Relaxed structures: P42/m La2Pd2O5(100) on Pnma SrZnO2(001)

1 cell of La2Pd2O5(100) on 2 of SrZnO2(001), with [001] along [100]; the film is strained by +3.2% and −0.2% in the plane and −1.3% along its normal. The learned potential PET-MAD placed the film on the substrate, for up to three pairs of terminations. DFT then relaxed up to 6 Å on each side of the interface, with the rest of the substrate held and the rest of the film rigid, and the same atoms of each slab alone.

The interface (16 La, 72 O, 16 Pd, 16 Sr and 16 Zn atoms), relaxed in r2SCAN+rVV10:
136
Lattice="0 5.7911 0 -6.6658 0 0 0 0 61.44" pbc="T T F"
O -4.165 4.408 6.503
O -0.833 4.408 6.503
Zn -5.832 3.937 7.201
Zn -2.499 3.937 7.201
Sr -4.166 0.884 7.456
Sr -0.833 0.884 7.456
O -5.834 2.442 8.502
O -2.501 2.442 8.502
O -5.834 5.423 8.826
O -2.501 5.423 8.826
Sr -4.166 3.903 9.941
Sr -0.833 3.903 9.941
Zn -5.832 1.105 10.064
Zn -2.499 1.105 10.064
O -4.165 1.493 11.04
O -0.832 1.493 11.04
O -5.833 4.286 11.927
O -2.5 4.286 11.927
Zn -4.166 4.606 12.944
Zn -0.833 4.606 12.944
Sr -5.833 1.783 12.959
Sr -2.5 1.783 12.959
O -4.166 0.29 14.214
O -0.833 0.29 14.214
O -4.166 3.185 14.386
O -0.833 3.185 14.386
Sr -5.833 4.679 15.641
Sr -2.5 4.679 15.641
Zn -4.166 1.711 15.656
Zn -0.833 1.711 15.656
O -5.833 1.391 16.673
O -2.5 1.391 16.673
O -4.166 4.4 17.586
O -0.833 4.4 17.586
Sr -4.166 1.112 18.618
Sr -0.833 1.112 18.618
Zn -5.833 4.08 18.603
Zn -2.5 4.08 18.603
O -5.833 2.606 19.873
O -2.5 2.606 19.873
O -5.833 5.501 20.045
O -2.5 5.501 20.045
Zn -5.833 1.185 21.315
Zn -2.5 1.185 21.315
Sr -4.166 4.008 21.3
Sr -0.833 4.008 21.3
O -4.166 1.505 22.332
O -0.833 1.505 22.332
O -5.817 4.302 23.226
O -2.516 4.295 23.247
Sr -5.826 1.836 24.243
Zn -0.828 4.658 24.198
Sr -2.515 1.864 24.319
Zn -4.173 4.657 24.265
O -0.832 0.336 25.459
O -4.184 0.354 25.51
O -0.809 3.251 25.65
O -4.174 3.262 25.78
Zn -0.741 1.772 26.927
Sr -5.867 4.704 26.867
Sr -2.441 4.891 26.873
Zn -4.287 1.739 27.061
O -2.484 1.595 27.73
O -5.904 1.214 27.965
O -0.763 4.454 28.695
La -2.225 2.899 29.692
O -4.216 4.355 30.026
O -4.234 1.447 30.2
La -6.215 5.771 30.282
Pd -2.954 0.018 30.855
Pd -4.889 2.918 31.411
O -1.559 1.407 31.45
O -1.582 4.436 31.508
O -5.594 4.47 32.6
O -5.587 1.445 32.663
Pd -2.314 2.931 32.721
Pd -4.245 0.044 33.294
La -0.971 0.046 33.596
O -2.988 1.53 34.029
O -2.994 4.33 34.021
La -5.186 2.94 34.629
O -0.264 1.499 35.344
O -0.266 4.394 35.339
La -2.012 2.949 36.055
O -4.216 1.535 36.666
O -4.213 4.332 36.671
La -6.187 0.04 37.068
Pd -2.96 0.046 37.373
O -1.625 1.456 38.013
Pd -4.866 2.936 38.009
O -1.609 4.454 38.02
O -5.585 1.435 39.249
Pd -2.324 2.948 39.262
O -5.571 4.429 39.256
Pd -4.234 0.049 39.892
La -1.009 0.058 40.206
O -2.981 1.554 40.598
O -2.979 4.356 40.599
La -5.186 2.94 41.217
O -0.264 1.499 41.932
O -0.266 4.394 41.927
La -2.012 2.949 42.643
O -4.216 1.535 43.255
O -4.213 4.332 43.259
La -6.187 0.04 43.656
Pd -2.96 0.046 43.961
O -1.625 1.456 44.602
Pd -4.866 2.936 44.597
O -1.609 4.454 44.608
O -5.585 1.435 45.837
Pd -2.324 2.948 45.85
O -5.571 4.429 45.844
Pd -4.234 0.049 46.48
La -1.009 0.058 46.794
O -2.981 1.554 47.186
O -2.979 4.356 47.187
La -5.186 2.94 47.805
O -0.264 1.499 48.52
O -0.266 4.394 48.515
La -2.012 2.949 49.231
O -4.207 1.564 49.818
O -4.204 4.368 49.841
La -6.205 0.038 50.244
Pd -2.946 0.08 50.536
Pd -4.885 2.949 51.143
O -1.618 1.481 51.234
O -1.614 4.487 51.194
O -5.594 1.425 52.332
Pd -2.335 3.018 52.44
O -5.618 4.385 52.467
Pd -4.253 0.015 52.992
La -1.022 0.286 53.469
O -3.059 1.546 53.693
O -2.969 4.434 53.737
La -5.034 2.776 54.244
O -6.613 1.498 54.95

The strained slab of P42/m La2Pd2O5(100) alone (16 La, 40 O and 16 Pd atoms), relaxed in r2SCAN+rVV10:
72
Lattice="0 5.7911 0 -6.6658 0 0 0 0 40.32" pbc="T T F"
O -0.575 4.423 7.144
La -2.18 3.134 7.818
O -4.231 1.471 8.34
O -4.138 4.35 8.394
La -6.156 5.61 8.65
Pd -2.935 0.096 9.079
O -1.567 1.52 9.585
Pd -4.852 2.879 9.661
O -1.593 4.472 9.744
O -5.585 1.403 10.9
Pd -2.31 2.948 10.93
O -5.573 4.423 10.87
Pd -4.231 0.027 11.541
La -0.98 0.067 11.841
O -2.972 1.531 12.244
O -2.974 4.327 12.266
La -5.181 2.943 12.861
O -0.259 1.502 13.575
O -0.261 4.398 13.57
La -2.006 2.952 14.287
O -4.211 1.538 14.898
O -4.208 4.335 14.902
La -6.182 0.043 15.299
Pd -2.955 0.05 15.604
O -1.62 1.459 16.245
Pd -4.86 2.94 16.241
O -1.604 4.457 16.252
O -5.58 1.438 17.481
Pd -2.319 2.951 17.494
O -5.566 4.433 17.488
Pd -4.229 0.052 18.124
La -1.004 0.062 18.438
O -2.976 1.557 18.83
O -2.974 4.359 18.831
La -5.181 2.943 19.449
O -0.259 1.502 20.163
O -0.261 4.398 20.158
La -2.006 2.952 20.875
O -4.211 1.538 21.486
O -4.208 4.335 21.49
La -6.182 0.043 21.887
Pd -2.955 0.05 22.192
O -1.62 1.459 22.833
Pd -4.86 2.94 22.829
O -1.604 4.457 22.84
O -5.58 1.438 24.069
Pd -2.319 2.951 24.082
O -5.566 4.433 24.076
Pd -4.229 0.052 24.712
La -1.004 0.062 25.026
O -2.976 1.557 25.418
O -2.974 4.359 25.419
La -5.181 2.943 26.037
O -0.261 4.398 26.746
O -0.259 1.502 26.751
La -2.006 2.952 27.463
O -4.202 1.567 28.05
O -4.199 4.372 28.073
La -6.2 0.041 28.475
Pd -2.941 0.083 28.768
Pd -4.88 2.952 29.374
O -1.608 4.49 29.426
O -1.613 1.484 29.466
O -5.589 1.428 30.563
Pd -2.33 3.022 30.671
O -5.613 4.388 30.699
Pd -4.248 0.018 31.224
La -1.017 0.289 31.7
O -3.054 1.549 31.925
O -2.964 4.438 31.969
La -5.029 2.78 32.475
O -6.608 1.501 33.182
